Relaxed structures: R-3m Bi2Se3(0001) on I4/mmm BaO2(110)

6 cells of Bi2Se3(0001) on 5 of BaO2(110), with [1-210] along [1-11]; the film is strained by +5.0% and −2.7% in the plane and −0.9% along its normal. The learned potential PET-MAD placed the film on the substrate, for up to three pairs of terminations. DFT then relaxed up to 6 Å on each side of the interface, with the rest of the substrate held and the rest of the film rigid, and the same atoms of each slab alone.

The interface (35 Ba, 36 Bi, 70 O and 54 Se atoms), relaxed in r2SCAN+rVV10:
195
Lattice="4.3344 0 0 -0.7648 21.0637 0 0 0 60.48" pbc="T T F"
O 2.243 1.648 7.545
O 1.078 2.562 7.548
Ba 3.315 4.209 7.538
O 1.223 5.861 7.545
O 0.058 6.774 7.548
Ba 2.295 8.422 7.538
O 0.203 10.073 7.545
O 3.373 10.987 7.548
Ba 1.276 12.635 7.538
O 3.518 14.286 7.545
O 2.353 15.2 7.548
Ba 0.256 16.847 7.538
O 2.498 18.499 7.545
O 1.333 19.413 7.548
Ba -0.764 21.06 7.538
O 3.899 3.755 10.149
O 2.879 7.967 10.149
O 1.859 12.18 10.149
O 0.839 16.393 10.149
O -0.181 20.605 10.149
O 3.751 0.458 10.155
Ba 1.657 2.102 10.182
O 2.731 4.671 10.155
Ba 0.637 6.315 10.182
O 1.711 8.884 10.155
Ba 3.951 10.528 10.182
O 0.692 13.096 10.155
Ba 2.932 14.741 10.182
O -0.328 17.309 10.155
Ba 1.912 18.953 10.182
Ba 0 0 12.866
O 2.243 1.646 12.866
O 1.072 2.567 12.866
Ba 3.315 4.213 12.866
O 1.223 5.858 12.866
O 0.052 6.78 12.866
Ba 2.295 8.425 12.866
O 0.203 10.071 12.866
O 3.367 10.992 12.866
Ba 1.275 12.638 12.866
O 3.518 14.284 12.866
O 2.347 15.205 12.866
Ba 0.255 16.851 12.866
O 2.498 18.497 12.866
O 1.327 19.418 12.866
O 3.749 0.461 15.546
Ba 1.657 2.106 15.546
O 3.9 3.752 15.546
O 2.729 4.673 15.546
Ba 0.637 6.319 15.546
O 2.88 7.965 15.546
O 1.709 8.886 15.546
Ba -0.382 10.532 15.546
O 1.86 12.178 15.546
O 0.689 13.099 15.546
Ba 2.932 14.745 15.546
O 0.841 16.39 15.546
O -0.33 17.312 15.546
Ba 1.912 18.957 15.546
O -0.179 20.603 15.546
Ba 0 0 18.226
O 2.243 1.646 18.226
O 1.072 2.567 18.226
Ba 3.315 4.213 18.226
O 1.223 5.858 18.226
O 0.052 6.78 18.226
Ba 2.295 8.425 18.226
O 0.203 10.071 18.226
O 3.367 10.992 18.226
Ba 1.275 12.638 18.226
O 3.518 14.284 18.226
O 2.347 15.205 18.226
Ba 0.255 16.851 18.226
O 2.498 18.497 18.226
O 1.327 19.418 18.226
O 3.761 0.462 20.947
Ba 1.668 2.107 20.918
O 3.897 3.756 20.937
O 2.738 4.673 20.945
Ba 0.633 6.321 20.924
O 2.869 7.964 20.947
O 1.708 8.879 20.949
Ba 3.935 10.525 20.91
O 1.849 12.182 20.92
O 0.686 13.094 20.916
Ba 2.927 14.742 20.903
O 0.838 16.397 20.905
O -0.325 17.308 20.904
Ba 1.923 18.969 20.907
O -0.177 20.612 20.938
O 1.096 2.576 23.49
O 1.202 5.855 23.527
O 0.191 10.082 23.479
O 3.501 14.29 23.513
O 2.356 15.198 23.525
Ba 0.265 16.859 23.545
O 2.497 18.522 23.54
O 1.334 19.409 23.498
Ba 0.002 0.016 23.624
O 2.234 1.658 23.583
Ba 3.316 4.215 23.623
O 0.068 6.782 23.567
Ba 2.3 8.414 23.638
O 3.362 10.969 23.561
Ba 1.251 12.63 23.573
Se 0.402 2.456 26.77
Se 2.483 5.957 26.767
Se 0.185 9.449 26.761
Se 1.936 20.026 26.789
Se 2.24 12.987 26.862
Se -0.091 16.5 26.897
Bi 0.48 0.096 28.344
Bi 2.567 3.576 28.337
Bi 0.252 7.082 28.312
Bi 2.307 10.572 28.333
Bi 0.058 14.104 28.396
Bi 2.039 17.672 28.367
Se 2.689 1.184 30.226
Se 0.382 4.679 30.221
Se 2.458 8.18 30.217
Se 0.152 11.684 30.214
Se 2.182 15.231 30.236
Se -0.113 18.748 30.242
Bi 0.534 2.269 32.161
Bi 2.574 5.78 32.161
Bi 0.279 9.29 32.161
Bi 2.319 12.801 32.161
Bi 0.025 16.311 32.161
Bi 2.064 19.822 32.161
Se 2.672 3.403 33.698
Se 0.378 6.914 33.698
Se 2.417 10.424 33.698
Se 0.123 13.935 33.698
Se 2.162 17.445 33.698
Se -0.132 20.956 33.698
Se 2.703 1.179 36.441
Se 0.408 4.689 36.441
Se 2.448 8.2 36.441
Se 0.153 11.711 36.441
Se 2.193 15.221 36.441
Se -0.102 18.732 36.441
Bi 0.512 2.309 37.973
Bi 2.552 5.82 37.973
Bi 0.257 9.33 37.973
Bi 2.297 12.841 37.973
Bi 0.002 16.352 37.973
Bi 2.042 19.862 37.973
Se 2.647 3.458 39.891
Se 0.353 6.969 39.891
Se 2.393 10.479 39.891
Se 0.098 13.99 39.891
Se 2.138 17.501 39.891
Se -0.157 21.011 39.891
Bi 2.744 1.099 41.812
Bi 0.45 4.609 41.812
Bi 2.489 8.12 41.812
Bi 0.195 11.631 41.812
Bi 2.234 15.141 41.812
Bi -0.06 18.652 41.812
Se 0.547 2.233 43.349
Se 2.587 5.744 43.349
Se 0.293 9.254 43.349
Se 2.332 12.765 43.349
Se 0.038 16.275 43.349
Se 2.077 19.786 43.349
Se 0.578 0.009 46.092
Se 2.618 3.519 46.092
Se 0.323 7.03 46.092
Se 2.363 10.54 46.092
Se 0.068 14.051 46.092
Se 2.108 17.562 46.092
Bi 2.722 1.139 47.625
Bi 0.427 4.649 47.625
Bi 2.467 8.16 47.625
Bi 0.172 11.671 47.625
Bi 2.212 15.181 47.625
Bi -0.083 18.692 47.625
Se 0.555 2.24 49.516
Se 2.595 5.751 49.516
Se 0.3 9.261 49.516
Se 2.34 12.772 49.516
Se 0.045 16.282 49.516
Se 2.085 19.793 49.516
Bi 2.716 3.344 51.437
Bi 0.422 6.855 51.437
Bi 2.461 10.365 51.437
Bi 0.167 13.876 51.437
Bi 2.206 17.387 51.437
Bi -0.088 20.897 51.437
Se 2.82 0.96 52.95
Se 0.526 4.471 52.95
Se 2.566 7.981 52.95
Se 0.271 11.492 52.95
Se 2.311 15.002 52.95
Se 0.016 18.513 52.95

The strained slab of R-3m Bi2Se3(0001) alone (36 Bi and 54 Se atoms), relaxed in r2SCAN+rVV10:
90
Lattice="4.3344 0 0 -0.7648 21.0637 0 0 0 40.32" pbc="T T F"
Se 0.42 2.462 7.102
Se 2.462 5.974 7.104
Se 0.166 9.482 7.103
Se 2.204 12.992 7.101
Se -0.089 16.504 7.104
Se 1.951 20.017 7.103
Bi 0.521 0.078 8.614
Bi 2.561 3.587 8.613
Bi 0.268 7.099 8.615
Bi 2.306 10.609 8.615
Bi 0.012 14.119 8.615
Bi 2.051 17.631 8.614
Se 2.686 1.174 10.533
Se 0.392 4.685 10.532
Se 2.431 8.196 10.533
Se 0.136 11.707 10.532
Se 2.177 15.218 10.533
Se -0.118 18.73 10.532
Bi 0.522 2.262 12.43
Bi 2.562 5.773 12.43
Bi 0.267 9.283 12.43
Bi 2.307 12.794 12.43
Bi 0.012 16.305 12.43
Bi 2.052 19.815 12.43
Se 2.66 3.396 13.966
Se 0.365 6.907 13.966
Se 2.405 10.417 13.966
Se 0.11 13.928 13.966
Se 2.15 17.439 13.966
Se -0.145 20.949 13.966
Se 2.69 1.172 16.71
Se 0.396 4.682 16.71
Se 2.435 8.193 16.71
Se 0.141 11.704 16.71
Se 2.18 15.214 16.71
Se -0.114 18.725 16.71
Bi 0.5 2.302 18.242
Bi 2.54 5.813 18.242
Bi 0.245 9.323 18.242
Bi 2.285 12.834 18.242
Bi -0.01 16.345 18.242
Bi 2.03 19.855 18.242
Se 2.635 3.451 20.16
Se 0.34 6.962 20.16
Se 2.38 10.472 20.16
Se 0.086 13.983 20.16
Se 2.125 17.494 20.16
Se -0.17 21.004 20.16
Bi 2.732 1.092 22.081
Bi 0.437 4.602 22.081
Bi 2.477 8.113 22.081
Bi 0.182 11.624 22.081
Bi 2.222 15.134 22.081
Bi -0.073 18.645 22.081
Se 0.535 2.226 23.618
Se 2.575 5.737 23.618
Se 0.28 9.247 23.618
Se 2.32 12.758 23.618
Se 0.025 16.268 23.618
Se 2.065 19.779 23.618
Se 0.566 0.002 26.361
Se 2.605 3.512 26.361
Se 0.311 7.023 26.361
Se 2.35 10.534 26.361
Se 0.056 14.044 26.361
Se 2.095 17.555 26.361
Bi 2.709 1.132 27.893
Bi 0.415 4.643 27.893
Bi 2.455 8.153 27.893
Bi 0.16 11.664 27.893
Bi 2.2 15.174 27.893
Bi -0.095 18.685 27.893
Se 0.542 2.233 29.784
Se 2.582 5.744 29.784
Se 0.288 9.254 29.784
Se 2.327 12.765 29.784
Se 0.033 16.276 29.784
Se 2.072 19.786 29.784
Bi 2.704 3.337 31.706
Bi 0.409 6.848 31.706
Bi 2.449 10.358 31.706
Bi 0.154 13.869 31.706
Bi 2.194 17.38 31.706
Bi -0.101 20.89 31.706
Se 2.808 0.953 33.219
Se 0.513 4.463 33.219
Se 2.553 7.974 33.219
Se 0.258 11.485 33.219
Se 2.298 14.995 33.219
Se 0.003 18.506 33.219
